Relaxed crystal structures

TlBa2YCu2O7 (P4/mmm), relaxed in r2SCAN:
{"group": "P4/mmm", "cell": {"a": 3.837, "c": 12.618}, "sites": [["Tl", "1a", 0, 0, 0], ["Ba", "2h", 0.5, 0.5, 0.2068], ["Y", "1d", 0.5, 0.5, 0.5], ["Cu", "2g", 0, 0, 0.3733], ["O", "1c", 0.5, 0.5, 0], ["O", "2g", 0, 0, 0.1647], ["O", "4i", 0, 0.5, 0.3867]]}

TlBaLaCuO5 (P4/nmm), relaxed in r2SCAN:
{"group": "P4/nmm", "origin": 2, "cell": {"a": 5.441, "c": 8.921}, "sites": [["Tl", "2a", 0.75, 0.25, 0], ["Cu", "2b", 0.75, 0.25, 0.5], ["Ba", "2c", 0.25, 0.25, 0.2761], ["La", "2c", 0.25, 0.25, 0.692], ["O", "2c", 0.25, 0.25, 0.9638], ["O", "4e", 0, 0, 0.5], ["O", "4f", 0.75, 0.25, 0.2303]]}

TlCuF3 (Pm-3m), relaxed in r2SCAN:
{"group": "Pm-3m", "cell": {"a": 4.089}, "sites": [["Tl", "1a", 0, 0, 0], ["Cu", "1b", 0.5, 0.5, 0.5], ["F", "3c", 0, 0.5, 0.5]]}

TlCu2TiF9 (Cmm2), relaxed in r2SCAN:
{"group": "Cmm2", "cell": {"a": 7.074, "b": 14.2, "c": 3.819}, "sites": [["Ti", "2a", 0, 0, 0], ["Tl", "2b", 0, 0.5, 0.3953], ["Cu", "4c", 0.25, 0.25, 0.0271], ["F", "2a", 0, 0, 0.5071], ["F", "4c", 0.25, 0.25, 0.527], ["F", "4e", 0, 0.3005, 0.0304], ["F", "8f", 0.1885, 0.0888, 0.0161]]}

TlBaLaCuO5 (Aem2), relaxed in r2SCAN:
{"group": "Aem2", "cell": {"a": 8.926, "b": 7.722, "c": 7.763}, "sites": [["Tl", "4a", 0, 0, 0.027], ["Cu", "4b", 0.5, 0, 0.0087], ["Ba", "4c", 0.2759, 0.25, 0.2584], ["La", "4c", 0.6899, 0.25, 0.2617], ["O", "4b", 0.5, 0, 0.2582], ["O", "4c", 0.5063, 0.25, 0.0114], ["O", "4c", 0.9614, 0.25, 0.1976], ["O", "8d", 0.2297, 0.0208, 0.9857]]}

TlSrLaCuO5 (Aem2), relaxed in r2SCAN:
{"group": "Aem2", "cell": {"a": 8.805, "b": 7.562, "c": 7.584}, "sites": [["Tl", "4a", 0, 0, 0.024], ["Cu", "4b", 0.5, 0, -0.0008], ["Sr", "4c", 0.2877, 0.25, 0.2493], ["La", "4c", 0.6955, 0.25, 0.2499], ["O", "4b", 0.5, 0, 0.2491], ["O", "4c", 0.503, 0.25, 0.0001], ["O", "4c", 0.981, 0.25, 0.2203], ["O", "8d", 0.2345, 0.005, 0.9924]]}

TlBaLaCuO5 (C2), relaxed in r2SCAN:
{"group": "C2", "cell": {"a": 18.716, "b": 5.472, "c": 5.506, "beta": 107.22}, "sites": [["Cu", "2a", 0, 0.0001, 0], ["Cu", "2b", 0, 0.5, 0.5], ["La", "4c", 0.0993, 0.4971, 0.1054], ["Ba", "4c", 0.107, 1.0001, 0.6057], ["Tl", "4c", 0.2499, 0.9774, 0.2228], ["O", "4c", 0.9979, 0.261, 0.2373], ["O", "4c", 0.998, 0.7373, 0.235], ["O", "4c", 0.1349, 0.0345, 0.1416], ["O", "4c", 0.1357, 0.5023, 0.5907], ["O", "4c", 0.2345, 0.5568, 0.1711]]}

TlBaLaCuO5 (P21), relaxed in r2SCAN:
{"group": "P2_1", "cell": {"a": 8.907, "b": 5.488, "c": 5.505, "beta": 89.83}, "sites": [["Cu", "2a", 0.0001, 0, 0.7495], ["La", "2a", 0.1893, 0.4964, 0.7551], ["Ba", "2a", 0.2246, 0.0005, 0.2472], ["Tl", "2a", 0.4997, 0.9816, 0.7224], ["O", "2a", 0.9965, 0.2479, 0.0027], ["O", "2a", 0.9966, 0.2497, 0.4993], ["O", "2a", 0.2698, 0.0471, 0.7535], ["O", "2a", 0.2714, 0.5015, 0.2012], ["O", "2a", 0.4601, 0.5665, 0.6837]]}

TlBaAcCuO5 (P21), relaxed in r2SCAN:
{"group": "P2_1", "cell": {"a": 9.091, "b": 5.511, "c": 5.532, "beta": 89.8}, "sites": [["Cu", "2a", 0.0001, 0, 0.7498], ["Ac", "2a", 0.1957, 0.4991, 0.7519], ["Ba", "2a", 0.2205, -0.0006, 0.2474], ["Tl", "2a", 0.4997, 0.9726, 0.7178], ["O", "2a", 0.9987, 0.2488, 0.0014], ["O", "2a", 0.9991, 0.25, 0.4998], ["O", "2a", 0.2723, 0.0231, 0.7555], ["O", "2a", 0.2737, 0.5017, 0.2203], ["O", "2a", 0.475, 0.5557, 0.689]]}

TlRaLaCuO5 (P21), relaxed in r2SCAN:
{"group": "P2_1", "cell": {"a": 8.965, "b": 5.574, "c": 5.587, "beta": 89.84}, "sites": [["Cu", "2a", 0.0004, 0, 0.7494], ["La", "2a", 0.186, 0.4955, 0.7567], ["Ra", "2a", 0.2315, -0.0002, 0.248], ["Tl", "2a", 0.4997, 0.9887, 0.7219], ["O", "2a", 0.9956, 0.2473, 0.0039], ["O", "2a", 0.9961, 0.2498, 0.4991], ["O", "2a", 0.2731, 0.0705, 0.7536], ["O", "2a", 0.2758, 0.5009, 0.1817], ["O", "2a", 0.4483, 0.5928, 0.6639]]}
